Relaxed structures from a DFT study of these cases:
- a single Cu adatom on Ru(0001), with a full layer of H in fcc hollows
- a 2-atom Cu cluster on Ru(0001), with a full layer of H in fcc hollows
- a 3-atom Cu cluster on Ru(0001), with a full layer of H in fcc hollows
- a 4-atom Cu cluster on Ru(0001), with a full layer of H in fcc hollows
- a 5-atom Cu cluster on Ru(0001), with a full layer of H in fcc hollows
- a 6-atom Cu cluster on Ru(0001), with a full layer of H in fcc hollows

They can include metastable forms and reference structures, such as a clean host or a free molecule. Learned potentials proposed many of the starting structures, and made any amorphous part.

A clean slab (H16Ru64), relaxed in r2SCAN+rVV10 with the first 32 atoms held:
80
Lattice="10.788 0 0 -5.394 9.3427 0 0 0 25.9" pbc="T T F"
Ru -0.002 1.559 2
Ru 2.695 1.559 2
Ru 5.392 1.559 2
Ru 8.089 1.559 2
Ru -1.35 3.894 2
Ru 1.347 3.894 2
Ru 4.044 3.894 2
Ru 6.741 3.894 2
Ru -2.699 6.23 2
Ru -0.002 6.23 2
Ru 2.695 6.23 2
Ru 5.392 6.23 2
Ru -4.047 8.566 2
Ru -1.35 8.566 2
Ru 1.347 8.566 2
Ru 4.044 8.566 2
Ru 1.347 0.78 4.126
Ru 4.044 0.78 4.126
Ru 6.741 0.78 4.126
Ru 9.438 0.78 4.126
Ru -0.002 3.116 4.126
Ru 2.695 3.116 4.126
Ru 5.392 3.116 4.126
Ru 8.089 3.116 4.126
Ru -1.35 5.452 4.126
Ru 1.347 5.452 4.126
Ru 4.044 5.452 4.126
Ru 6.741 5.452 4.126
Ru -2.699 7.787 4.126
Ru -0.002 7.787 4.126
Ru 2.695 7.787 4.126
Ru 5.392 7.787 4.126
Ru -0.002 1.559 6.231
Ru 2.695 1.559 6.231
Ru 5.392 1.559 6.231
Ru 8.089 1.559 6.231
Ru -1.35 3.894 6.231
Ru 1.347 3.894 6.231
Ru 4.044 3.894 6.231
Ru 6.741 3.894 6.231
Ru -2.699 6.23 6.231
Ru -0.002 6.23 6.231
Ru 2.695 6.23 6.231
Ru 5.392 6.23 6.231
Ru -4.047 8.566 6.231
Ru -1.35 8.566 6.231
Ru 1.347 8.566 6.231
Ru 4.044 8.566 6.231
Ru 1.347 0.78 8.342
Ru 4.044 0.78 8.342
Ru 6.741 0.78 8.342
Ru 9.438 0.78 8.342
Ru -0.002 3.116 8.342
Ru 2.695 3.116 8.342
Ru 5.392 3.116 8.342
Ru 8.089 3.116 8.342
Ru -1.35 5.452 8.342
Ru 1.347 5.452 8.342
Ru 4.044 5.452 8.342
Ru 6.741 5.452 8.342
Ru -2.699 7.787 8.342
Ru -0.002 7.787 8.342
Ru 2.695 7.787 8.342
Ru 5.392 7.787 8.342
H -0.002 0.002 9.375
H 2.695 0.002 9.375
H 5.392 0.002 9.375
H 8.089 0.002 9.375
H -1.35 2.337 9.375
H 1.347 2.337 9.375
H 4.044 2.337 9.375
H 6.741 2.337 9.375
H -2.699 4.673 9.375
H -0.002 4.673 9.375
H 2.695 4.673 9.375
H 5.392 4.673 9.375
H -4.047 7.009 9.375
H -1.35 7.009 9.375
H 1.347 7.009 9.375
H 4.044 7.009 9.375

A slab (CuH16Ru64), relaxed in r2SCAN+rVV10 with the first 32 atoms held:
81
Lattice="10.788 0 0 -5.394 9.3427 0 0 0 25.9" pbc="T T F"
Ru -0.002 1.559 2
Ru 2.695 1.559 2
Ru 5.392 1.559 2
Ru 8.089 1.559 2
Ru -1.35 3.894 2
Ru 1.347 3.894 2
Ru 4.044 3.894 2
Ru 6.741 3.894 2
Ru -2.699 6.23 2
Ru -0.002 6.23 2
Ru 2.695 6.23 2
Ru 5.392 6.23 2
Ru -4.047 8.566 2
Ru -1.35 8.566 2
Ru 1.347 8.566 2
Ru 4.044 8.566 2
Ru 1.347 0.78 4.126
Ru 4.044 0.78 4.126
Ru 6.741 0.78 4.126
Ru 9.438 0.78 4.126
Ru -0.002 3.116 4.126
Ru 2.695 3.116 4.126
Ru 5.392 3.116 4.126
Ru 8.089 3.116 4.126
Ru -1.35 5.452 4.126
Ru 1.347 5.452 4.126
Ru 4.044 5.452 4.126
Ru 6.741 5.452 4.126
Ru -2.699 7.787 4.126
Ru -0.002 7.787 4.126
Ru 2.695 7.787 4.126
Ru 5.392 7.787 4.126
Ru -0.002 1.561 6.233
Ru 2.694 1.558 6.229
Ru 5.394 1.558 6.229
Ru 8.089 1.561 6.233
Ru -1.351 3.895 6.233
Ru 1.345 3.896 6.234
Ru 4.043 3.896 6.229
Ru 6.742 3.896 6.234
Ru -2.699 6.23 6.233
Ru -0.002 6.23 6.233
Ru 2.693 6.23 6.233
Ru 5.394 6.23 6.233
Ru -4.046 8.565 6.233
Ru -1.351 8.564 6.234
Ru 1.345 8.565 6.233
Ru 4.044 8.566 6.217
Ru 1.36 0.788 8.34
Ru 4.044 0.779 8.342
Ru 6.727 0.788 8.34
Ru 9.438 0.809 8.34
Ru 0 3.123 8.343
Ru 2.695 3.116 8.342
Ru 5.393 3.116 8.342
Ru 8.087 3.123 8.343
Ru 1.342 5.446 8.343
Ru 4.044 5.437 8.34
Ru 6.746 5.446 8.343
Ru -1.35 5.452 8.343
Ru -2.691 7.785 8.343
Ru -0.009 7.785 8.343
Ru 2.67 7.773 8.339
Ru 5.417 7.773 8.34
H 2.699 0.005 9.381
H 5.389 0.005 9.381
H 1.352 2.338 9.381
H 4.044 2.337 9.371
H 6.736 2.338 9.381
H 9.438 2.331 9.384
H 0 4.672 9.385
H 2.697 4.668 9.381
H 5.391 4.668 9.381
H 8.087 4.671 9.385
H -1.35 7.011 9.385
H 1.353 7.012 9.384
H 6.736 7.012 9.383
H 0.049 0.028 9.459
H 8.041 0.029 9.458
H 4.047 6.952 9.46
Cu 4.044 8.564 10.334

A clean slab (H16Ru64), relaxed in RPBE with the first 32 atoms held:
80
Lattice="10.788 0 0 -5.394 9.3427 0 0 0 25.9" pbc="T T F"
Ru -0.002 1.559 2
Ru 2.695 1.559 2
Ru 5.392 1.559 2
Ru 8.089 1.559 2
Ru -1.35 3.894 2
Ru 1.347 3.894 2
Ru 4.044 3.894 2
Ru 6.741 3.894 2
Ru -2.699 6.23 2
Ru -0.002 6.23 2
Ru 2.695 6.23 2
Ru 5.392 6.23 2
Ru -4.047 8.566 2
Ru -1.35 8.566 2
Ru 1.347 8.566 2
Ru 4.044 8.566 2
Ru 1.347 0.78 4.126
Ru 4.044 0.78 4.126
Ru 6.741 0.78 4.126
Ru 9.438 0.78 4.126
Ru -0.002 3.116 4.126
Ru 2.695 3.116 4.126
Ru 5.392 3.116 4.126
Ru 8.089 3.116 4.126
Ru -1.35 5.452 4.126
Ru 1.347 5.452 4.126
Ru 4.044 5.452 4.126
Ru 6.741 5.452 4.126
Ru -2.699 7.787 4.126
Ru -0.002 7.787 4.126
Ru 2.695 7.787 4.126
Ru 5.392 7.787 4.126
Ru -0.002 1.559 6.278
Ru 2.695 1.559 6.278
Ru 5.392 1.559 6.278
Ru 8.089 1.559 6.278
Ru -1.35 3.894 6.278
Ru 1.347 3.894 6.278
Ru 4.044 3.894 6.278
Ru 6.741 3.894 6.278
Ru -2.699 6.23 6.278
Ru -0.002 6.23 6.278
Ru 2.695 6.23 6.278
Ru 5.392 6.23 6.278
Ru -4.047 8.566 6.278
Ru -1.35 8.566 6.278
Ru 1.347 8.566 6.278
Ru 4.044 8.566 6.278
Ru 1.347 0.78 8.436
Ru 4.044 0.78 8.436
Ru 6.741 0.78 8.436
Ru 9.438 0.78 8.436
Ru -0.002 3.116 8.436
Ru 2.695 3.116 8.436
Ru 5.392 3.116 8.436
Ru 8.089 3.116 8.436
Ru -1.35 5.452 8.436
Ru 1.347 5.452 8.436
Ru 4.044 5.452 8.436
Ru 6.741 5.452 8.436
Ru -2.699 7.787 8.436
Ru -0.002 7.787 8.436
Ru 2.695 7.787 8.436
Ru 5.392 7.787 8.436
H -0.002 0.002 9.489
H 2.695 0.002 9.489
H 5.392 0.002 9.489
H 8.089 0.002 9.489
H -1.35 2.337 9.489
H 1.347 2.337 9.489
H 4.044 2.337 9.489
H 6.741 2.337 9.489
H -2.699 4.673 9.489
H -0.002 4.673 9.489
H 2.695 4.673 9.489
H 5.392 4.673 9.489
H -4.047 7.009 9.489
H -1.35 7.009 9.489
H 1.347 7.009 9.489
H 4.044 7.009 9.489

A slab (CuH16Ru64), relaxed in RPBE with the first 32 atoms held:
81
Lattice="10.788 0 0 -5.394 9.3427 0 0 0 25.9" pbc="T T F"
Ru -0.002 1.559 2
Ru 2.695 1.559 2
Ru 5.392 1.559 2
Ru 8.089 1.559 2
Ru -1.35 3.894 2
Ru 1.347 3.894 2
Ru 4.044 3.894 2
Ru 6.741 3.894 2
Ru -2.699 6.23 2
Ru -0.002 6.23 2
Ru 2.695 6.23 2
Ru 5.392 6.23 2
Ru -4.047 8.566 2
Ru -1.35 8.566 2
Ru 1.347 8.566 2
Ru 4.044 8.566 2
Ru 1.347 0.78 4.126
Ru 4.044 0.78 4.126
Ru 6.741 0.78 4.126
Ru 9.438 0.78 4.126
Ru -0.002 3.116 4.126
Ru 2.695 3.116 4.126
Ru 5.392 3.116 4.126
Ru 8.089 3.116 4.126
Ru -1.35 5.452 4.126
Ru 1.347 5.452 4.126
Ru 4.044 5.452 4.126
Ru 6.741 5.452 4.126
Ru -2.699 7.787 4.126
Ru -0.002 7.787 4.126
Ru 2.695 7.787 4.126
Ru 5.392 7.787 4.126
Ru -0.003 1.559 6.282
Ru 2.694 1.558 6.276
Ru 5.394 1.558 6.276
Ru 8.091 1.559 6.282
Ru -1.35 3.895 6.28
Ru 1.346 3.895 6.281
Ru 4.044 3.896 6.276
Ru 6.742 3.895 6.281
Ru -2.699 6.23 6.28
Ru -0.002 6.23 6.28
Ru 2.694 6.231 6.282
Ru 5.394 6.231 6.282
Ru -4.048 8.564 6.282
Ru -1.35 8.565 6.281
Ru 1.347 8.564 6.282
Ru 4.044 8.566 6.262
Ru 1.358 0.787 8.432
Ru 4.044 0.78 8.436
Ru 6.73 0.787 8.432
Ru 9.438 0.804 8.44
Ru 0 3.123 8.436
Ru 2.695 3.116 8.436
Ru 5.392 3.116 8.436
Ru 8.087 3.123 8.436
Ru 1.342 5.446 8.436
Ru 4.044 5.439 8.433
Ru 6.746 5.446 8.436
Ru -1.35 5.452 8.437
Ru -2.692 7.786 8.436
Ru -0.009 7.786 8.436
Ru 2.675 7.775 8.44
Ru 5.413 7.775 8.441
H 2.699 0.006 9.491
H 5.389 0.006 9.491
H 1.352 2.338 9.491
H 4.044 2.337 9.485
H 6.735 2.338 9.491
H 9.438 2.332 9.495
H 0.001 4.672 9.495
H 2.697 4.668 9.491
H 5.39 4.668 9.491
H 8.087 4.671 9.495
H -1.35 7.012 9.496
H 1.352 7.011 9.495
H 6.736 7.011 9.495
H 0.051 0.03 9.581
H 8.038 0.031 9.581
H 4.045 6.949 9.581
Cu 4.044 8.565 10.517

A clean slab (H16Ru64), relaxed in PBEsol with the first 32 atoms held:
80
Lattice="10.788 0 0 -5.394 9.3427 0 0 0 25.9" pbc="T T F"
Ru -0.002 1.559 2
Ru 2.695 1.559 2
Ru 5.392 1.559 2
Ru 8.089 1.559 2
Ru -1.35 3.894 2
Ru 1.347 3.894 2
Ru 4.044 3.894 2
Ru 6.741 3.894 2
Ru -2.699 6.23 2
Ru -0.002 6.23 2
Ru 2.695 6.23 2
Ru 5.392 6.23 2
Ru -4.047 8.566 2
Ru -1.35 8.566 2
Ru 1.347 8.566 2
Ru 4.044 8.566 2
Ru 1.347 0.78 4.126
Ru 4.044 0.78 4.126
Ru 6.741 0.78 4.126
Ru 9.438 0.78 4.126
Ru -0.002 3.116 4.126
Ru 2.695 3.116 4.126
Ru 5.392 3.116 4.126
Ru 8.089 3.116 4.126
Ru -1.35 5.452 4.126
Ru 1.347 5.452 4.126
Ru 4.044 5.452 4.126
Ru 6.741 5.452 4.126
Ru -2.699 7.787 4.126
Ru -0.002 7.787 4.126
Ru 2.695 7.787 4.126
Ru 5.392 7.787 4.126
Ru -0.002 1.559 6.223
Ru 2.695 1.559 6.223
Ru 5.392 1.559 6.223
Ru 8.089 1.559 6.223
Ru -1.35 3.894 6.223
Ru 1.347 3.894 6.223
Ru 4.044 3.894 6.223
Ru 6.741 3.894 6.223
Ru -2.699 6.23 6.223
Ru -0.002 6.23 6.223
Ru 2.695 6.23 6.223
Ru 5.392 6.23 6.223
Ru -4.047 8.566 6.223
Ru -1.35 8.566 6.223
Ru 1.347 8.566 6.223
Ru 4.044 8.566 6.223
Ru 1.347 0.78 8.328
Ru 4.044 0.78 8.328
Ru 6.741 0.78 8.328
Ru 9.438 0.78 8.328
Ru -0.002 3.116 8.328
Ru 2.695 3.116 8.328
Ru 5.392 3.116 8.328
Ru 8.089 3.116 8.328
Ru -1.35 5.452 8.328
Ru 1.347 5.452 8.328
Ru 4.044 5.452 8.328
Ru 6.741 5.452 8.328
Ru -2.699 7.787 8.328
Ru -0.002 7.787 8.328
Ru 2.695 7.787 8.328
Ru 5.392 7.787 8.328
H -0.002 0.002 9.361
H 2.695 0.002 9.361
H 5.392 0.002 9.361
H 8.089 0.002 9.361
H -1.35 2.337 9.361
H 1.347 2.337 9.361
H 4.044 2.337 9.361
H 6.741 2.337 9.361
H -2.699 4.673 9.361
H -0.002 4.673 9.361
H 2.695 4.673 9.361
H 5.392 4.673 9.361
H -4.047 7.009 9.361
H -1.35 7.009 9.361
H 1.347 7.009 9.361
H 4.044 7.009 9.361

A slab (CuH16Ru64), relaxed in PBEsol with the first 32 atoms held:
81
Lattice="10.788 0 0 -5.394 9.3427 0 0 0 25.9" pbc="T T F"
Ru -0.002 1.559 2
Ru 2.695 1.559 2
Ru 5.392 1.559 2
Ru 8.089 1.559 2
Ru -1.35 3.894 2
Ru 1.347 3.894 2
Ru 4.044 3.894 2
Ru 6.741 3.894 2
Ru -2.699 6.23 2
Ru -0.002 6.23 2
Ru 2.695 6.23 2
Ru 5.392 6.23 2
Ru -4.047 8.566 2
Ru -1.35 8.566 2
Ru 1.347 8.566 2
Ru 4.044 8.566 2
Ru 1.347 0.78 4.126
Ru 4.044 0.78 4.126
Ru 6.741 0.78 4.126
Ru 9.438 0.78 4.126
Ru -0.002 3.116 4.126
Ru 2.695 3.116 4.126
Ru 5.392 3.116 4.126
Ru 8.089 3.116 4.126
Ru -1.35 5.452 4.126
Ru 1.347 5.452 4.126
Ru 4.044 5.452 4.126
Ru 6.741 5.452 4.126
Ru -2.699 7.787 4.126
Ru -0.002 7.787 4.126
Ru 2.695 7.787 4.126
Ru 5.392 7.787 4.126
Ru -0.002 1.56 6.225
Ru 2.694 1.558 6.22
Ru 5.394 1.558 6.22
Ru 8.09 1.56 6.225
Ru -1.35 3.895 6.225
Ru 1.345 3.895 6.225
Ru 4.044 3.896 6.22
Ru 6.742 3.895 6.225
Ru -2.699 6.23 6.225
Ru -0.002 6.23 6.225
Ru 2.694 6.23 6.225
Ru 5.394 6.23 6.225
Ru -4.046 8.564 6.225
Ru -1.35 8.564 6.225
Ru 1.346 8.564 6.225
Ru 4.044 8.566 6.212
Ru 1.36 0.788 8.325
Ru 4.044 0.779 8.328
Ru 6.727 0.788 8.325
Ru 9.438 0.81 8.33
Ru 0.001 3.123 8.329
Ru 2.695 3.116 8.328
Ru 5.393 3.116 8.328
Ru 8.087 3.123 8.329
Ru 1.341 5.446 8.33
Ru 4.044 5.436 8.325
Ru 6.746 5.446 8.33
Ru -1.35 5.452 8.329
Ru -2.691 7.785 8.33
Ru -0.009 7.785 8.33
Ru 2.669 7.772 8.33
Ru 5.418 7.772 8.33
H 0.051 0.031 9.444
H 2.699 0.006 9.366
H 5.388 0.006 9.366
H 8.037 0.032 9.443
H 1.352 2.339 9.366
H 4.044 2.337 9.357
H 6.735 2.339 9.366
H 9.438 2.334 9.371
H 0 4.672 9.37
H 2.697 4.668 9.366
H 5.391 4.668 9.366
H 8.087 4.672 9.37
H 4.045 6.948 9.444
H -1.35 7.011 9.37
H 1.349 7.01 9.372
H 6.739 7.01 9.371
Cu 4.044 8.565 10.313

A slab (Cu2H16Ru64), relaxed in r2SCAN+rVV10 with the first 32 atoms held:
82
Lattice="10.788 0 0 -5.394 9.3427 0 0 0 25.9" pbc="T T F"
Ru -0.002 1.559 2
Ru 2.695 1.559 2
Ru 5.392 1.559 2
Ru 8.089 1.559 2
Ru -1.35 3.894 2
Ru 1.347 3.894 2
Ru 4.044 3.894 2
Ru 6.741 3.894 2
Ru -2.699 6.23 2
Ru -0.002 6.23 2
Ru 2.695 6.23 2
Ru 5.392 6.23 2
Ru -4.047 8.566 2
Ru -1.35 8.566 2
Ru 1.347 8.566 2
Ru 4.044 8.566 2
Ru 1.347 0.78 4.126
Ru 4.044 0.78 4.126
Ru 6.741 0.78 4.126
Ru 9.438 0.78 4.126
Ru -0.002 3.116 4.126
Ru 2.695 3.116 4.126
Ru 5.392 3.116 4.126
Ru 8.089 3.116 4.126
Ru -1.35 5.452 4.126
Ru 1.347 5.452 4.126
Ru 4.044 5.452 4.126
Ru 6.741 5.452 4.126
Ru -2.699 7.787 4.126
Ru -0.002 7.787 4.126
Ru 2.695 7.787 4.126
Ru 5.392 7.787 4.126
Ru -0.001 1.561 6.231
Ru 2.695 1.561 6.231
Ru 5.394 1.564 6.235
Ru 8.088 1.564 6.235
Ru -1.355 3.897 6.24
Ru 1.347 3.885 6.223
Ru 4.048 3.897 6.24
Ru 6.741 3.897 6.234
Ru -2.699 6.226 6.232
Ru -0.009 6.23 6.22
Ru 2.703 6.23 6.22
Ru 5.393 6.227 6.232
Ru -1.349 8.563 6.229
Ru 1.347 8.574 6.235
Ru 4.042 8.563 6.229
Ru -4.047 8.562 6.251
Ru 1.347 0.788 8.35
Ru 4.041 0.775 8.339
Ru 6.741 0.781 8.349
Ru 9.441 0.774 8.339
Ru 0.005 3.099 8.338
Ru 2.688 3.1 8.338
Ru 5.402 3.116 8.349
Ru 8.08 3.116 8.349
Ru 1.347 5.434 8.27
Ru 6.741 5.448 8.345
Ru -2.706 7.798 8.339
Ru 0 7.803 8.307
Ru 2.693 7.802 8.307
Ru 5.399 7.798 8.34
Ru -1.333 5.471 8.39
Ru 4.026 5.471 8.39
H 2.699 0.001 9.383
H 10.783 0.001 9.383
H 1.347 2.349 9.399
H 4.043 2.332 9.37
H 6.741 2.332 9.391
H 9.439 2.332 9.37
H -0.066 4.642 9.434
H 2.762 4.642 9.435
H -2.676 4.692 9.384
H 5.37 4.692 9.384
H -4.047 7.008 9.378
H 0.021 9.325 9.379
H 2.673 9.326 9.379
H -1.282 6.964 9.508
H 3.977 6.962 9.508
Cu 0.159 6.274 10.421
Cu 2.536 6.271 10.421
H 1.347 6.42 11.521

A slab (Cu2H16Ru64), relaxed in r2SCAN+rVV10 with the first 32 atoms held:
82
Lattice="10.788 0 0 -5.394 9.3427 0 0 0 25.9" pbc="T T F"
Ru -0.002 1.559 2
Ru 2.695 1.559 2
Ru 5.392 1.559 2
Ru 8.089 1.559 2
Ru -1.35 3.894 2
Ru 1.347 3.894 2
Ru 4.044 3.894 2
Ru 6.741 3.894 2
Ru -2.699 6.23 2
Ru -0.002 6.23 2
Ru 2.695 6.23 2
Ru 5.392 6.23 2
Ru -4.047 8.566 2
Ru -1.35 8.566 2
Ru 1.347 8.566 2
Ru 4.044 8.566 2
Ru 1.347 0.78 4.126
Ru 4.044 0.78 4.126
Ru 6.741 0.78 4.126
Ru 9.438 0.78 4.126
Ru -0.002 3.116 4.126
Ru 2.695 3.116 4.126
Ru 5.392 3.116 4.126
Ru 8.089 3.116 4.126
Ru -1.35 5.452 4.126
Ru 1.347 5.452 4.126
Ru 4.044 5.452 4.126
Ru 6.741 5.452 4.126
Ru -2.699 7.787 4.126
Ru -0.002 7.787 4.126
Ru 2.695 7.787 4.126
Ru 5.392 7.787 4.126
Ru -0.005 1.558 6.227
Ru 2.697 1.557 6.238
Ru 5.386 1.567 6.217
Ru 8.099 1.566 6.226
Ru -1.354 3.893 6.227
Ru 1.349 3.897 6.239
Ru 4.046 3.893 6.235
Ru 6.738 3.896 6.235
Ru -2.702 6.231 6.234
Ru -0.003 6.234 6.238
Ru 2.694 6.235 6.236
Ru 5.388 6.229 6.233
Ru -4.05 8.565 6.234
Ru -1.356 8.563 6.235
Ru 1.349 8.558 6.217
Ru 4.043 8.565 6.236
Ru 1.338 0.779 8.342
Ru 4.022 0.759 8.343
Ru 6.774 0.801 8.276
Ru 9.455 0.788 8.342
Ru -0.01 3.113 8.343
Ru 2.686 3.121 8.342
Ru 8.103 3.13 8.341
Ru -1.357 5.446 8.342
Ru 1.346 5.443 8.343
Ru 4.042 5.451 8.342
Ru 6.737 5.456 8.342
Ru -2.725 7.774 8.339
Ru -0.032 7.781 8.344
Ru 5.393 7.784 8.342
Ru 5.386 3.133 8.368
Ru 2.705 7.775 8.368
H -0.004 0.009 9.385
H 2.668 0.015 9.373
H 1.343 2.337 9.375
H 9.433 2.337 9.393
H -2.694 4.67 9.385
H -0.006 4.672 9.376
H 2.689 4.67 9.387
H 5.386 4.658 9.391
H -1.352 6.979 9.373
H 4.026 7.013 9.39
H 6.738 7.008 9.392
H 4.059 2.351 9.478
H 6.749 2.415 9.456
H 1.365 7.016 9.478
H 2.767 9.314 9.458
H -0.405 9.11 9.783
Cu 5.449 1.43 10.348
Cu 1.263 8.682 10.348

A slab (Cu2H16Ru64), relaxed in r2SCAN+rVV10 with the first 32 atoms held:
82
Lattice="10.788 0 0 -5.394 9.3427 0 0 0 25.9" pbc="T T F"
Ru -0.002 1.559 2
Ru 2.695 1.559 2
Ru 5.392 1.559 2
Ru 8.089 1.559 2
Ru -1.35 3.894 2
Ru 1.347 3.894 2
Ru 4.044 3.894 2
Ru 6.741 3.894 2
Ru -2.699 6.23 2
Ru -0.002 6.23 2
Ru 2.695 6.23 2
Ru 5.392 6.23 2
Ru -4.047 8.566 2
Ru -1.35 8.566 2
Ru 1.347 8.566 2
Ru 4.044 8.566 2
Ru 1.347 0.78 4.126
Ru 4.044 0.78 4.126
Ru 6.741 0.78 4.126
Ru 9.438 0.78 4.126
Ru -0.002 3.116 4.126
Ru 2.695 3.116 4.126
Ru 5.392 3.116 4.126
Ru 8.089 3.116 4.126
Ru -1.35 5.452 4.126
Ru 1.347 5.452 4.126
Ru 4.044 5.452 4.126
Ru 6.741 5.452 4.126
Ru -2.699 7.787 4.126
Ru -0.002 7.787 4.126
Ru 2.695 7.787 4.126
Ru 5.392 7.787 4.126
Ru -0.001 1.559 6.232
Ru 2.694 1.559 6.232
Ru 5.391 1.56 6.234
Ru 8.09 1.56 6.234
Ru -1.351 3.894 6.234
Ru 1.346 3.895 6.231
Ru 4.043 3.894 6.233
Ru 6.74 3.895 6.222
Ru -2.7 6.231 6.234
Ru -0.003 6.229 6.229
Ru 2.696 6.229 6.229
Ru 5.393 6.231 6.234
Ru -4.048 8.567 6.232
Ru -1.35 8.566 6.231
Ru 1.346 8.568 6.229
Ru 4.043 8.566 6.231
Ru 1.347 0.78 8.343
Ru 4.042 0.777 8.341
Ru 6.741 0.773 8.343
Ru 9.44 0.777 8.341
Ru 0.002 3.116 8.341
Ru 2.692 3.116 8.341
Ru 5.382 3.11 8.345
Ru 8.099 3.11 8.346
Ru -1.344 5.455 8.343
Ru 1.347 5.45 8.342
Ru 4.037 5.455 8.343
Ru 6.741 5.463 8.346
Ru -2.697 7.79 8.341
Ru -0.003 7.788 8.342
Ru 2.696 7.788 8.342
Ru 5.391 7.79 8.341
H -0.002 0.001 9.378
H 2.695 0.001 9.378
H 5.394 0.001 9.379
H 8.088 0.001 9.379
H -1.342 2.333 9.372
H 1.347 2.338 9.378
H 4.036 2.333 9.372
H 6.741 2.311 9.431
H -2.676 4.687 9.431
H -0.002 4.674 9.379
H 2.696 4.675 9.379
H 5.371 4.687 9.433
H -4.047 7.017 9.373
H -1.349 7.008 9.379
H 1.347 7.009 9.371
H 4.042 7.008 9.379
Cu 6.74 3.894 10.47
Cu 6.769 3.885 12.692

A slab (Cu2H16Ru64), relaxed in RPBE with the first 32 atoms held:
82
Lattice="10.788 0 0 -5.394 9.3427 0 0 0 25.9" pbc="T T F"
Ru -0.002 1.559 2
Ru 2.695 1.559 2
Ru 5.392 1.559 2
Ru 8.089 1.559 2
Ru -1.35 3.894 2
Ru 1.347 3.894 2
Ru 4.044 3.894 2
Ru 6.741 3.894 2
Ru -2.699 6.23 2
Ru -0.002 6.23 2
Ru 2.695 6.23 2
Ru 5.392 6.23 2
Ru -4.047 8.566 2
Ru -1.35 8.566 2
Ru 1.347 8.566 2
Ru 4.044 8.566 2
Ru 1.347 0.78 4.126
Ru 4.044 0.78 4.126
Ru 6.741 0.78 4.126
Ru 9.438 0.78 4.126
Ru -0.002 3.116 4.126
Ru 2.695 3.116 4.126
Ru 5.392 3.116 4.126
Ru 8.089 3.116 4.126
Ru -1.35 5.452 4.126
Ru 1.347 5.452 4.126
Ru 4.044 5.452 4.126
Ru 6.741 5.452 4.126
Ru -2.699 7.787 4.126
Ru -0.002 7.787 4.126
Ru 2.695 7.787 4.126
Ru 5.392 7.787 4.126
Ru -0.004 1.558 6.272
Ru 2.699 1.556 6.282
Ru 5.389 1.564 6.267
Ru 8.095 1.562 6.28
Ru -1.352 3.893 6.272
Ru 1.35 3.896 6.284
Ru 4.047 3.891 6.284
Ru 6.739 3.896 6.284
Ru -2.7 6.23 6.282
Ru -0.002 6.234 6.283
Ru 2.694 6.235 6.284
Ru 5.39 6.229 6.28
Ru -4.048 8.564 6.282
Ru -1.351 8.565 6.288
Ru 1.349 8.56 6.267
Ru 4.043 8.563 6.284
Ru 1.337 0.779 8.432
Ru 6.766 0.795 8.395
Ru 9.455 0.785 8.431
Ru -0.008 3.113 8.435
Ru 2.687 3.119 8.433
Ru 8.102 3.128 8.431
Ru -1.356 5.444 8.432
Ru 1.346 5.443 8.433
Ru 4.043 5.451 8.433
Ru 6.739 5.456 8.438
Ru -2.722 7.774 8.429
Ru 5.395 7.783 8.438
Ru 4.029 0.765 8.453
Ru 5.387 3.131 8.461
Ru -0.022 7.782 8.453
Ru 2.706 7.775 8.461
H -0.002 0.006 9.495
H 2.671 0.025 9.484
H 1.343 2.338 9.487
H 9.436 2.336 9.498
H -2.695 4.671 9.495
H -0.003 4.67 9.487
H 2.688 4.669 9.493
H 5.39 4.664 9.501
H -1.342 6.976 9.484
H 4.035 7.011 9.502
H 6.736 7.006 9.504
H 4.04 2.353 9.586
H 6.768 2.414 9.561
H 1.359 6.997 9.586
H 2.775 9.33 9.561
H -0.461 9.079 9.78
Cu 5.448 1.453 10.553
Cu 1.284 8.667 10.553

A slab (Cu2H16Ru64), relaxed in PBEsol with the first 32 atoms held:
82
Lattice="10.788 0 0 -5.394 9.3427 0 0 0 25.9" pbc="T T F"
Ru -0.002 1.559 2
Ru 2.695 1.559 2
Ru 5.392 1.559 2
Ru 8.089 1.559 2
Ru -1.35 3.894 2
Ru 1.347 3.894 2
Ru 4.044 3.894 2
Ru 6.741 3.894 2
Ru -2.699 6.23 2
Ru -0.002 6.23 2
Ru 2.695 6.23 2
Ru 5.392 6.23 2
Ru -4.047 8.566 2
Ru -1.35 8.566 2
Ru 1.347 8.566 2
Ru 4.044 8.566 2
Ru 1.347 0.78 4.126
Ru 4.044 0.78 4.126
Ru 6.741 0.78 4.126
Ru 9.438 0.78 4.126
Ru -0.002 3.116 4.126
Ru 2.695 3.116 4.126
Ru 5.392 3.116 4.126
Ru 8.089 3.116 4.126
Ru -1.35 5.452 4.126
Ru 1.347 5.452 4.126
Ru 4.044 5.452 4.126
Ru 6.741 5.452 4.126
Ru -2.699 7.787 4.126
Ru -0.002 7.787 4.126
Ru 2.695 7.787 4.126
Ru 5.392 7.787 4.126
Ru -0.003 1.558 6.218
Ru 2.697 1.557 6.227
Ru 5.388 1.564 6.213
Ru 8.099 1.564 6.22
Ru -1.351 3.893 6.218
Ru 1.35 3.897 6.227
Ru 4.047 3.893 6.228
Ru 6.739 3.896 6.228
Ru -2.701 6.23 6.225
Ru -0.002 6.233 6.228
Ru 2.695 6.234 6.229
Ru 5.39 6.229 6.224
Ru -4.049 8.563 6.226
Ru -1.354 8.564 6.229
Ru 1.349 8.559 6.213
Ru 4.045 8.563 6.228
Ru 1.339 0.78 8.325
Ru 4.021 0.761 8.336
Ru 6.78 0.803 8.277
Ru 9.457 0.787 8.322
Ru -0.006 3.113 8.33
Ru 2.686 3.119 8.327
Ru 5.389 3.132 8.348
Ru 8.104 3.13 8.322
Ru -1.354 5.445 8.325
Ru 1.345 5.442 8.327
Ru 4.045 5.452 8.33
Ru 6.738 5.454 8.332
Ru -2.722 7.774 8.324
Ru -0.03 7.776 8.337
Ru 2.708 7.775 8.349
Ru 5.393 7.783 8.332
H 0 0.004 9.368
H 2.672 0.014 9.36
H -1.348 2.339 9.372
H 1.343 2.337 9.363
H 6.762 2.404 9.438
H -2.696 4.673 9.368
H -0.004 4.669 9.362
H 2.692 4.67 9.368
H 5.39 4.664 9.378
H -1.351 6.982 9.361
H 4.035 7.011 9.379
H 6.737 7.007 9.377
H 2.764 9.328 9.438
H 4.046 2.346 9.458
H 1.355 7.007 9.458
H -0.438 9.092 9.705
Cu 5.447 1.427 10.333
Cu 1.261 8.679 10.333
